Relaxed surfaces of CmZnPO (R-3m)

Miller indices refer to the conventional cell with roughly a = 3.9 Å, c = 30.9 Å. A slab's termination, or an adsorbate's site, needn't be the most stable one. Unless it was free, the lattice is the bulk crystal's, which may come from another functional.

A (10-14) slab (Cm8O8P8Zn8), relaxed in r2SCAN:
32
Lattice="3.9452 0 0 0 11.2325 0 0 0 26.3879" pbc="T T F"
O 1.973 9.564 7.875
Zn 1.973 4.038 8.06
P 0 5.288 8.213
P 1.973 1.721 8.485
Cm 0 10.566 8.47
Cm 1.973 7.51 8.75
Zn 0 2.633 9.418
O 0 8.486 9.523
Zn 0 5.415 10.643
O 0 11.004 10.764
Cm 1.973 0.804 11.526
P 1.973 6.544 11.501
P 0 3.141 11.735
Cm 0 8.874 11.791
Zn 1.973 4.244 12.507
O 1.973 9.911 12.535
O 1.973 1.174 13.853
Zn 1.973 6.842 13.88
Cm 0 2.212 14.597
P 0 7.944 14.653
P 1.973 4.542 14.887
Cm 1.973 10.281 14.862
O 0 0.081 15.624
Zn 0 5.671 15.745
O 0 2.6 16.865
Zn 0 8.452 16.97
Cm 1.973 3.576 17.638
Cm 0 0.52 17.918
P 1.973 9.364 17.902
P 0 5.798 18.175
Zn 1.973 7.047 18.328
O 1.973 1.522 18.513

A (0001) slab (Cm8O8P8Zn8), relaxed in r2SCAN:
32
Lattice="3.9452 0 0 0 6.8333 0 0 0 33.9555" pbc="T T F"
Zn 1.973 3.414 7.873
Zn 0 6.831 7.873
P 0 2.275 8.262
P 1.973 5.692 8.262
Cm 1.973 1.136 10.379
Cm 0 4.553 10.379
O 1.973 3.414 10.993
O 0 6.831 10.993
O 1.973 1.14 12.715
O 0 4.557 12.715
Cm 0 0.002 13.331
Cm 1.973 3.419 13.331
P 0 2.279 15.35
P 1.973 5.696 15.35
Zn 1.973 1.139 16.069
Zn 0 4.556 16.069
Zn 0 2.277 17.886
Zn 1.973 5.694 17.886
P 1.973 1.138 18.606
P 0 4.554 18.606
Cm 1.973 3.415 20.625
Cm 0 6.831 20.625
O 0 2.276 21.24
O 1.973 5.693 21.24
O 0 0.002 22.963
O 1.973 3.419 22.963
Cm 0 2.281 23.576
Cm 1.973 5.697 23.576
P 1.973 1.142 25.694
P 0 4.558 25.694
Zn 0 0.002 26.082
Zn 1.973 3.419 26.082

A (10-17) slab (Cm16O16P16Zn16), relaxed in r2SCAN:
64
Lattice="7.8904 0 0 -1.9726 12.999 0 0 0 25.2905" pbc="T T F"
P 0.002 8.09 7.771
P 3.947 8.09 7.771
O 0.002 4.687 7.851
O 3.947 4.687 7.851
Cm 1.979 5.866 8.194
Cm 5.924 5.866 8.194
Zn 1.975 9.121 8.284
Zn 5.92 9.121 8.284
P 1.972 0.692 9.21
P 5.918 0.692 9.21
Cm 0 2.981 9.197
Cm 3.945 2.981 9.197
Zn 1.972 12.487 9.268
Zn 5.918 12.487 9.268
O 1.972 4.082 9.751
O 5.917 4.082 9.751
P 1.973 10.378 10.339
P 5.918 10.378 10.339
O 1.975 6.808 10.391
O 5.921 6.808 10.391
Cm 0.003 7.96 10.798
Cm 3.948 7.96 10.798
Zn 0 11.521 10.983
Zn 3.946 11.521 10.983
Zn 1.973 1.394 11.563
Zn 5.918 1.394 11.563
Cm 1.97 4.991 11.85
Cm 5.916 4.991 11.85
P 0 2.646 12.13
P 3.945 2.646 12.13
O -0.001 6.141 12.339
O 3.944 6.141 12.339
O 0.001 8.954 12.951
O 3.946 8.954 12.951
P 0 12.449 13.161
P 3.945 12.449 13.161
Cm 1.975 10.104 13.441
Cm 5.92 10.104 13.441
Zn 0 0.702 13.728
Zn 3.945 0.702 13.728
Zn 0 3.574 14.308
Zn 3.945 3.574 14.308
Cm -0.003 7.134 14.492
Cm 3.942 7.134 14.492
O 1.97 8.287 14.899
O 5.915 8.287 14.899
P 1.972 4.716 14.951
P 5.917 4.716 14.951
O 1.973 11.012 15.539
O 5.918 11.012 15.539
Zn 1.973 2.607 16.022
Zn 5.918 2.607 16.022
P 0 1.404 16.081
P 3.945 1.404 16.081
Cm 0 12.114 16.094
Cm 3.946 12.114 16.094
Zn 1.97 5.973 17.007
Zn 5.915 5.973 17.007
Cm 1.966 9.228 17.096
Cm 5.912 9.228 17.096
O -0.002 10.407 17.44
O 3.944 10.407 17.44
P -0.002 7.004 17.519
P 3.943 7.004 17.519

A (1 0 -1 10) slab (Cm12O12P12Zn12), relaxed in r2SCAN:
48
Lattice="3.9452 0 0 0 15.3337 0 0 0 29.5992" pbc="T T F"
P 1.973 9.809 7.657
Zn 0 10.943 8.026
O 1.973 6.455 8.26
Cm 0 7.7 8.4
P 0 12.482 9.836
Cm 1.973 5.022 9.875
O 0 6.18 10.24
Zn 1.973 13.545 10.248
P 0 2.738 10.326
O 0 8.968 10.42
Zn 1.973 1.583 10.601
Cm 1.973 10.209 10.606
Cm 0 7.453 12.148
P 1.973 15.037 12.075
Zn 0 0.964 12.451
Zn 0 3.864 12.514
O 1.973 8.696 12.462
O 1.973 11.56 12.684
P 1.973 5.198 12.83
Cm 0 12.746 12.932
P 0 2.202 14.439
Cm 1.973 9.959 14.384
Zn 1.973 3.524 14.703
O 0 11.201 14.715
Zn 1.973 6.411 14.896
O 0 14.068 14.884
P 0 7.734 15.16
Cm 1.973 15.31 15.215
Cm 0 12.523 16.668
P 1.973 4.737 16.769
O 1.973 13.709 16.915
O 1.973 1.24 17.138
Zn 0 6.072 17.085
Zn 0 8.971 17.149
Cm 0 2.482 17.451
P 1.973 10.232 17.524
Zn 1.973 8.352 18.998
Cm 1.973 15.06 18.993
O 0 0.968 19.18
P 0 7.197 19.273
O 0 3.755 19.359
Zn 1.973 11.724 19.351
Cm 1.973 4.913 19.724
P 0 12.787 19.763
Cm 0 2.235 21.199
O 1.973 3.48 21.339
Zn 0 14.326 21.573
P 1.973 0.126 21.943

A (11-26) slab (Cm12O12P12Zn12), relaxed in r2SCAN:
48
Lattice="6.8333 0 0 2.2778 10.9992 0 0 0 25.6143" pbc="T T F"
P 4.624 6.691 7.479
Cm 3.655 1.348 7.862
O 5.745 1.898 8.036
Zn 6.743 7.264 8.146
O 3.575 3.331 8.732
Zn 4.709 8.704 8.689
P 6.864 9.722 8.655
Cm 5.678 4.096 8.866
P 1.223 5.907 9.444
Zn 3.497 6.425 9.526
Cm 6.809 0.621 9.597
O 2.281 1.118 9.669
Zn 7.977 8.307 10.333
O 6.852 2.775 10.437
Cm 2.295 3.353 10.6
P 3.388 9.031 10.586
P 4.591 5.248 11.341
Cm 5.682 10.846 11.346
Zn 6.901 5.922 11.549
O 5.687 0.467 11.579
O 3.411 2.046 12.189
Zn 4.532 7.609 12.151
P 6.817 8.278 12.44
Cm 5.684 2.65 12.454
P 1.155 4.524 13.174
Cm 2.288 10.151 13.161
O 4.561 10.755 13.426
Zn 3.44 5.192 13.464
O 6.841 1.335 14.035
Zn 7.905 6.879 14.066
Cm 2.29 1.956 14.269
P 3.381 7.553 14.274
P 4.584 3.771 15.029
Cm 5.677 9.448 15.015
O 7.954 10.026 15.178
Zn 6.828 4.494 15.282
O 3.413 0.684 15.946
Cm 5.719 1.181 16.017
Zn 4.475 6.376 16.088
P 6.749 6.894 16.171
Cm 2.295 8.705 16.749
Zn 3.263 4.096 16.926
O 4.397 9.47 16.883
P 1.108 3.079 16.959
Zn 1.229 5.537 17.469
O 9.06 10.903 17.579
Cm 2.04 0.454 17.752
P 3.348 6.11 18.135

A (11-23) slab (Cm24O24P24Zn24), relaxed in r2SCAN:
96
Lattice="6.8333 0 0 -2.2778 20.9101 0 0 0 27.4222" pbc="T T F"
Cm 0.297 3.648 7.818
O 2.41 4.214 7.924
O 0.25 5.79 8.255
Cm 2.396 6.45 8.429
P 4.555 8.527 8.448
P 3.435 19.01 8.375
Zn -0.098 9.271 8.95
P 0.056 11.652 8.983
Zn -1.269 19.608 8.959
P 1.194 1.238 9.071
Zn 4.714 10.81 9.225
Zn 5.853 0.257 9.274
O 5.744 3.787 9.602
Cm 3.439 3.206 9.698
Cm 2.279 13.731 9.72
O 4.428 14.333 9.784
O 3.484 5.513 10.128
Cm 5.792 6.154 10.101
O 2.281 15.888 10.185
Cm 4.416 16.582 10.167
Zn 2.32 19.043 10.443
P 1.219 8.09 10.498
P 0.043 18.536 10.475
Zn 3.498 8.78 10.592
Zn 1.084 10.725 10.922
Zn 2.303 0.105 10.955
P 4.548 0.89 11.103
P 3.37 11.343 11.071
Cm -1.196 13.324 11.392
Cm 0.016 2.796 11.501
O 1.108 13.876 11.644
O 2.299 3.46 11.656
O 0.022 5.129 11.923
O -1.172 15.618 11.923
Cm 1.09 16.228 12.06
Cm 2.296 5.743 12.157
P 3.417 18.214 12.438
P 4.589 7.754 12.456
Zn -1.109 18.907 12.54
Zn 0.036 8.458 12.584
Zn 4.523 10.236 12.89
Zn 3.42 20.676 12.887
P 1.152 0.48 13.036
P -0.022 10.924 13.025
Cm 3.443 2.456 13.472
O 5.714 3.08 13.54
Cm 2.254 12.944 13.459
O 4.528 13.538 13.499
O 3.444 4.768 13.923
O 2.258 15.225 13.883
Cm 5.718 5.361 13.964
Cm 4.529 15.85 13.95
P 1.161 7.381 14.397
P -0.013 17.825 14.387
Zn 3.449 8.07 14.532
Zn 2.274 18.541 14.536
Zn 1.103 9.847 14.838
Zn -0.03 20.309 14.883
P 4.555 0.092 14.984
P 3.383 10.551 14.966
Cm -1.157 12.562 15.265
Cm 0.048 2.078 15.363
O 2.311 2.688 15.499
O 1.117 13.176 15.499
O 0.031 4.43 15.779
O -1.16 14.845 15.767
Cm 1.123 15.509 15.922
Cm 2.334 4.982 16.03
P 3.424 17.415 16.319
P 4.602 6.962 16.351
Zn 0.055 7.58 16.5
Zn -1.165 18.201 16.468
Zn 4.474 9.526 16.83
P -0.08 10.216 16.924
P -1.182 20.68 16.947
Zn 3.374 20.174 16.98
O 5.691 2.418 17.237
Cm 3.555 1.724 17.256
Cm 2.18 12.152 17.322
O 4.488 12.793 17.294
O 3.544 3.973 17.639
Cm 5.692 4.575 17.703
Cm 4.534 15.1 17.724
O 2.228 14.518 17.821
Zn 2.12 18.049 18.149
Zn 3.258 7.496 18.197
P 1.082 6.654 18.439
P -0.055 17.068 18.351
Zn 1.236 9.034 18.472
Zn 0.13 19.607 18.464
P 3.417 9.779 18.974
Cm -1.257 11.855 18.993
P 2.259 20.206 19.048
O 0.889 12.516 19.167
O -1.272 14.092 19.498
Cm 0.842 14.658 19.604
